Relaxed structures: I4/m Nb5Te4(110) on Im-3m Ta(100)

4 cells of Nb5Te4(110) on 10 of Ta(100), with [001] along [02-1]; the film is strained by +0.8% and −0.1% in the plane and −0.1% along its normal. The learned potential PET-MAD placed the film on the substrate, for up to three pairs of terminations. DFT then relaxed up to 6 Å on each side of the interface, with the rest of the substrate held and the rest of the film rigid, and the same atoms of each slab alone.

The interface (40 Nb, 70 Ta and 32 Te atoms), relaxed in r2SCAN+rVV10:
142
Lattice="3.294 6.588 0 -13.1761 6.588 0 0 0 38.4" pbc="T T F"
Ta -3.3 3.293 7.266
Ta -0.006 3.293 7.266
Ta -9.888 6.587 7.266
Ta -6.594 6.587 7.266
Ta -3.3 6.587 7.266
Ta -0.006 6.587 7.266
Ta 3.288 6.587 7.266
Ta -9.888 9.881 7.266
Ta -6.594 9.881 7.266
Ta -3.3 9.881 7.266
Ta -1.651 1.644 8.706
Ta -8.239 4.938 8.706
Ta -4.945 4.938 8.706
Ta -1.651 4.938 8.706
Ta 1.643 4.938 8.706
Ta -11.533 8.232 8.706
Ta -8.239 8.232 8.706
Ta -4.945 8.232 8.706
Ta -1.651 8.232 8.706
Ta -8.239 11.526 8.706
Ta -3.296 3.292 10.372
Ta -0.002 3.292 10.372
Ta -9.884 6.586 10.372
Ta -6.59 6.586 10.372
Ta -3.296 6.586 10.372
Ta -0.002 6.586 10.372
Ta 3.292 6.586 10.372
Ta -9.884 9.88 10.372
Ta -6.59 9.88 10.372
Ta -3.296 9.88 10.372
Ta -1.647 1.647 12.05
Ta -8.235 4.941 12.05
Ta -4.941 4.941 12.05
Ta -1.647 4.941 12.05
Ta 1.647 4.941 12.05
Ta -11.529 8.235 12.05
Ta -8.235 8.235 12.05
Ta -4.941 8.235 12.05
Ta -1.647 8.235 12.05
Ta -8.235 11.529 12.05
Ta -3.314 3.272 13.728
Ta 0.023 3.322 13.702
Ta -6.578 6.535 13.697
Ta -3.312 6.543 13.718
Ta -9.869 6.616 13.716
Ta 0.004 6.602 13.697
Ta -13.134 6.66 13.711
Ta -3.319 9.819 13.725
Ta -9.867 9.942 13.699
Ta -6.586 9.879 13.699
Ta 1.725 5.072 15.315
Ta -1.694 8.131 15.344
Ta -8.134 8.291 15.269
Ta -1.633 1.717 15.354
Ta -5.059 4.794 15.374
Ta -8.289 4.895 15.351
Ta -1.626 4.904 15.355
Ta -5.021 8.1 15.389
Ta -11.479 8.356 15.4
Ta -8.132 11.645 15.356
Ta -9.624 6.809 16.8
Ta -9.795 10.09 16.787
Ta -3.416 3.153 16.929
Ta -3.407 6.333 16.885
Ta 0.004 0.236 17.029
Ta 0.075 3.521 16.98
Ta -6.62 6.364 17.04
Ta 0.148 6.561 16.984
Ta -3.6 9.674 17.003
Ta -6.604 9.795 17.021
Te -1.762 8.072 18.677
Te -11.027 6.246 19.009
Nb -11.611 8.99 19.103
Te -3.15 4.769 19.205
Nb -4.566 7.36 19.216
Te -8.802 9.497 19.22
Nb -5.841 4.237 19.251
Nb -10.35 11.869 19.274
Te -1.179 1.504 19.635
Te 0.185 4.896 19.582
Te -5.304 9.999 19.642
Te -7.186 6.632 19.799
Nb -3.603 2.578 20.954
Nb -1.793 6.315 21.012
Nb -9.504 7.536 21.09
Nb -7.568 11.143 21.12
Nb -4.774 5.495 21.498
Nb -12.234 7.058 21.528
Nb -3.087 8.792 21.474
Nb -10.557 10.326 21.521
Nb -0.182 3.128 21.907
Nb -7.669 4.805 21.932
Nb 1.389 6.422 21.892
Nb -5.907 8.176 21.901
Te -2.493 4.307 22.97
Te -8.247 9.219 23.081
Te -0.781 7.599 23.242
Te -9.848 5.912 23.323
Nb -5.16 3.573 23.69
Nb -3.513 6.867 23.69
Nb -10.925 8.514 23.69
Nb -9.278 11.808 23.69
Te -0.495 1.248 23.984
Te 1.152 4.542 23.984
Te -6.259 6.189 23.984
Te -4.612 9.483 23.984
Te -4.105 3.079 26.214
Te -2.458 6.373 26.214
Te -9.869 8.021 26.214
Te -8.222 11.315 26.214
Nb -5.201 5.702 26.505
Nb -12.613 7.349 26.505
Nb -3.554 8.995 26.505
Nb -10.966 10.642 26.505
Te -0.5 3.342 27.009
Te -7.911 4.989 27.009
Te 1.147 6.636 27.009
Te -6.264 8.283 27.009
Nb -2.757 4.471 28.303
Nb -10.169 6.118 28.303
Nb -1.11 7.765 28.303
Nb -8.522 9.412 28.303
Nb -5.663 3.872 28.632
Nb -4.016 7.166 28.632
Nb -11.428 8.813 28.632
Nb -9.781 12.107 28.632
Nb -1.108 1.589 29.16
Nb 0.539 4.883 29.16
Nb -6.872 6.53 29.16
Nb -5.225 9.824 29.16
Te -3.308 2.686 30.516
Te -1.66 5.98 30.516
Te -9.072 7.627 30.516
Te -7.425 10.921 30.516
Nb -4.38 5.283 30.567
Nb -11.792 6.93 30.567
Nb -2.733 8.577 30.567
Nb -10.145 10.224 30.567
Te 0.371 2.906 31.263
Te -7.041 4.553 31.263
Te 2.018 6.2 31.263
Te -5.394 7.847 31.263

The strained slab of I4/m Nb5Te4(110) alone (40 Nb and 32 Te atoms), relaxed in r2SCAN+rVV10:
72
Lattice="3.294 6.588 0 -13.1761 6.588 0 0 0 25.92" pbc="T T F"
Te -10.621 6.34 6.47
Te -1.582 7.948 6.469
Te -3.416 4.781 6.838
Te -9.19 9.707 6.837
Nb -5.984 3.726 7.513
Nb -4.154 7.44 7.538
Nb -11.759 8.702 7.539
Nb -9.884 12.395 7.512
Te 0.464 4.912 7.715
Te -6.964 6.527 7.716
Te -1.347 1.676 7.889
Te -5.462 9.915 7.889
Nb -3.867 2.671 8.86
Nb -1.943 6.355 8.857
Nb -9.566 7.584 8.857
Nb -7.772 11.33 8.86
Nb -4.804 5.436 9.489
Nb -10.545 10.424 9.489
Nb -12.263 7.123 9.666
Nb -3.195 8.788 9.666
Nb -0.09 3.225 9.982
Nb -7.591 4.915 9.986
Nb 1.375 6.38 9.986
Nb -5.948 7.983 9.982
Te -2.552 4.345 10.926
Te -8.322 9.276 10.927
Te -9.94 5.982 11.162
Te -0.888 7.617 11.162
Nb -5.198 3.599 11.784
Nb -3.551 6.893 11.784
Nb -10.962 8.54 11.784
Nb -9.315 11.835 11.784
Te -0.532 1.274 12.077
Te 1.115 4.568 12.077
Te -6.296 6.215 12.077
Te -4.649 9.509 12.077
Te -4.142 3.106 14.307
Te -2.495 6.4 14.307
Te -9.907 8.047 14.307
Te -8.26 11.341 14.307
Nb -5.239 5.728 14.598
Nb -12.65 7.375 14.598
Nb -3.592 9.022 14.598
Nb -11.003 10.669 14.598
Te -0.537 3.368 15.102
Te -7.949 5.015 15.102
Te 1.11 6.662 15.102
Te -6.302 8.309 15.102
Nb -2.795 4.497 16.396
Nb -10.206 6.144 16.396
Nb -1.148 7.791 16.396
Nb -8.559 9.438 16.396
Nb -5.701 3.898 16.725
Nb -4.054 7.192 16.725
Nb -11.465 8.839 16.725
Nb -9.818 12.133 16.725
Nb -1.145 1.615 17.254
Nb 0.502 4.909 17.254
Nb -6.91 6.556 17.254
Nb -5.263 9.85 17.254
Te -3.345 2.712 18.609
Te -1.698 6.006 18.609
Te -9.109 7.653 18.609
Te -7.462 10.947 18.609
Nb -4.418 5.309 18.66
Nb -11.829 6.956 18.66
Nb -2.77 8.603 18.66
Nb -10.182 10.25 18.66
Te 0.333 2.932 19.356
Te -7.078 4.579 19.356
Te 1.98 6.226 19.356
Te -5.431 7.873 19.356
